Relaxed crystal structures

Na2BaCoV2O8 (P-3), relaxed in r2SCAN+U:
{"group": "P-3", "cell": {"a": 5.519, "c": 7.058}, "sites": [["Na", "2d", "1/3", "2/3", 0.3331], ["Ba", "1a", 0, 0, 0], ["Co", "1b", 0, 0, 0.5], ["V", "2d", "1/3", "2/3", 0.7635], ["O", "2d", "1/3", "2/3", 0.0021], ["O", "6g", 0.1018, 0.3381, 0.6792]]}

NaAlV3O8 (Cm), relaxed in r2SCAN+U:
{"group": "Cm", "cell": {"a": 13.763, "b": 2.968, "c": 9.653, "beta": 135.23}, "sites": [["Na", "2a", 0, 0, 0], ["V", "2a", 0.1647, 0, 0.8075], ["V", "2a", 0.3436, 0, 0.5181], ["Al", "2a", 0.6449, 0, 0.4745], ["V", "2a", 0.8329, 0, 0.1851], ["O", "2a", 0.156, 0, 0.6148], ["O", "2a", 0.1511, 0, 0.3512], ["O", "2a", 0.1942, 0, 0.0348], ["O", "2a", 0.4562, 0, 0.2905], ["O", "2a", 0.532, 0, 0.6968], ["O", "2a", 0.7978, 0, 0.9495], ["O", "2a", 0.8258, 0, 0.3654], ["O", "2a", 0.8395, 0, 0.6464]]}

NaV4O8 (Pm), relaxed in r2SCAN+U:
{"group": "Pm", "cell": {"a": 2.962, "b": 9.717, "c": 4.932, "beta": 106.52}, "sites": [["Na", "1a", 0, 0, 0], ["V", "2c", 0.2598, 0.1816, 0.5092], ["V", "2c", 0.5201, 0.3273, 0.0423], ["O", "1a", 0.3118, 0, 0.6187], ["O", "1b", 0.4743, 0.5, 0.9169], ["O", "2c", 0.1448, 0.3534, 0.294], ["O", "2c", 0.6237, 0.1492, 0.2419], ["O", "2c", 0.9055, 0.2468, 0.7826]]}

NaCrVO4 (Cmc21), relaxed in r2SCAN+U:
{"group": "Cmc2_1", "cell": {"a": 2.911, "b": 9.65, "c": 9.884}, "sites": [["Na", "4a", 0, 0.385, 0.25], ["V", "4a", 0, 0.1283, 0.0724], ["Cr", "4a", 0, 0.1383, 0.4306], ["O", "4a", 0, 0.5021, 0.9938], ["O", "4a", 0, 0.0731, 0.2382], ["O", "4a", 0, 0.2364, 0.6025], ["O", "4a", 0, 0.233, 0.896]]}

NaAlVO4 (Cmc21), relaxed in r2SCAN+U:
{"group": "Cmc2_1", "cell": {"a": 2.856, "b": 9.532, "c": 9.72}, "sites": [["Na", "4a", 0, 0.3862, 0.25], ["V", "4a", 0, 0.1305, 0.0717], ["Al", "4a", 0, 0.1423, 0.427], ["O", "4a", 0, 0.4961, 0.9894], ["O", "4a", 0, 0.076, 0.2421], ["O", "4a", 0, 0.2334, 0.6003], ["O", "4a", 0, 0.2381, 0.8943]]}

NaVW2O8 (P2), relaxed in r2SCAN+U:
{"group": "P2", "cell": {"a": 4.77, "b": 5.733, "c": 5.001, "beta": 89.89}, "sites": [["Na", "1c", 0.5, 0.69, 0], ["V", "1d", 0.5, 0.3469, 0.5], ["W", "1a", 0, 0.189, 0], ["W", "1b", 0, 0.825, 0.5], ["O", "2e", 0.2344, 0.1308, 0.68], ["O", "2e", 0.1849, 0.9129, 0.1893], ["O", "2e", 0.2502, 0.3717, 0.1629], ["O", "2e", 0.2561, 0.6236, 0.6224]]}

NaV2WO8 (P2), relaxed in r2SCAN+U:
{"group": "P2", "cell": {"a": 4.771, "b": 5.964, "c": 4.866, "beta": 89.4}, "sites": [["Na", "1c", 0.5, 0.69, 0], ["V", "1d", 0.5, 0.315, 0.5], ["W", "1a", 0, 0.152, 0], ["V", "1b", 0, 0.7398, 0.5], ["O", "2e", 0.2824, 0.1397, 0.709], ["O", "2e", 0.144, 0.888, 0.2212], ["O", "2e", 0.2325, 0.3357, 0.1847], ["O", "2e", 0.2621, 0.5813, 0.626]]}

NaVWSbO8 (P2), relaxed in r2SCAN+U:
{"group": "P2", "cell": {"a": 4.678, "b": 5.698, "c": 5.087, "beta": 91.71}, "sites": [["Na", "1c", 0.5, 0.69, 0], ["V", "1d", 0.5, 0.3949, 0.5], ["W", "1a", 0, 0.1847, 0], ["Sb", "1b", 0, 0.8616, 0.5], ["O", "2e", 0.2394, 0.132, 0.6871], ["O", "2e", 0.1944, 0.914, 0.182], ["O", "2e", 0.2565, 0.3712, 0.1757], ["O", "2e", 0.2615, 0.6117, 0.628]]}

NaVW2O8 (P1), relaxed in r2SCAN+U:
{"group": "P1", "cell": {"a": 4.754, "b": 5.029, "c": 5.807, "alpha": 91.62, "beta": 93.71, "gamma": 90.37}, "sites": [["Na", "1a", 0, 0, 0], ["V", "1a", 0.4642, 0.5157, 0.8862], ["W", "1a", 0.0165, 0.5257, 0.337], ["W", "1a", 0.5405, 0.0166, 0.5385], ["O", "1a", 0.233, 0.3809, 0.0877], ["O", "1a", 0.2456, 0.3355, 0.561], ["O", "1a", 0.259, 0.8444, 0.3437], ["O", "1a", 0.3414, 0.8189, 0.798], ["O", "1a", 0.6776, 0.2227, 0.7949], ["O", "1a", 0.7464, 0.1913, 0.3405], ["O", "1a", 0.7505, 0.6323, 0.1125], ["O", "1a", 0.7779, 0.7288, 0.5718]]}

NaVMo2O8 (P2), relaxed in r2SCAN+U:
{"group": "P2", "cell": {"a": 4.771, "b": 5.759, "c": 4.965, "beta": 89.45}, "sites": [["Na", "1c", 0.5, 0.69, 0], ["V", "1d", 0.5, 0.3369, 0.5], ["Mo", "1a", 0, 0.1888, 0], ["Mo", "1b", 0, 0.8132, 0.5], ["O", "2e", 0.2397, 0.1294, 0.6827], ["O", "2e", 0.1811, 0.9086, 0.1924], ["O", "2e", 0.2487, 0.3657, 0.1651], ["O", "2e", 0.256, 0.6168, 0.6224]]}

NaVW2O8 (P2), relaxed in r2SCAN:
{"group": "P2", "cell": {"a": 4.759, "b": 5.739, "c": 4.991, "beta": 89.76}, "sites": [["Na", "1c", 0.5, 0.69, 0], ["V", "1d", 0.5, 0.3464, 0.5], ["W", "1a", 0, 0.1901, 0], ["W", "1b", 0, 0.8249, 0.5], ["O", "2e", 0.2365, 0.1337, 0.6796], ["O", "2e", 0.1842, 0.9136, 0.1888], ["O", "2e", 0.2501, 0.3715, 0.1655], ["O", "2e", 0.2567, 0.6242, 0.6214]]}

NaVW2O8 (P2), relaxed in PBEsol:
{"group": "P2", "cell": {"a": 4.718, "b": 5.72, "c": 4.981, "beta": 90.59}, "sites": [["Na", "1c", 0.5, 0.69, 0], ["V", "1d", 0.5, 0.3578, 0.5], ["W", "1a", 0, 0.1886, 0], ["W", "1b", 0, 0.8337, 0.5], ["O", "2e", 0.2368, 0.1365, 0.6794], ["O", "2e", 0.1864, 0.9151, 0.1865], ["O", "2e", 0.2572, 0.369, 0.1771], ["O", "2e", 0.256, 0.6239, 0.62]]}
